Relaxed crystal structures

ErO(NO3) (Aem2), relaxed in r2SCAN:
{"group": "Aem2", "cell": {"a": 10.168, "b": 5.351, "c": 5.501}, "sites": [["Er", "4c", 0.11, 0.25, 0], ["N", "4c", 0.3259, 0.25, 0.3601], ["O", "4a", 0, 0, 0.241], ["O", "4c", 0.4274, 0.25, 0.4673], ["O", "8d", 0.2656, 0.0487, 0.2946]]}

VBO4 (P21), no spin, relaxed in r2SCAN:
{"group": "P2_1", "cell": {"a": 4.847, "b": 7.107, "c": 4.864, "beta": 90.02}, "sites": [["V", "2a", 0.2718, 0.25, 0.7774], ["B", "2a", 0.2273, 0.0007, 0.2756], ["O", "2a", 0.338, 0.1354, 0.08], ["O", "2a", 0.161, 0.0961, 0.5352], ["O", "2a", -0.0231, 0.9156, 0.1659], ["O", "2a", 0.4327, 0.8548, 0.3316]]}
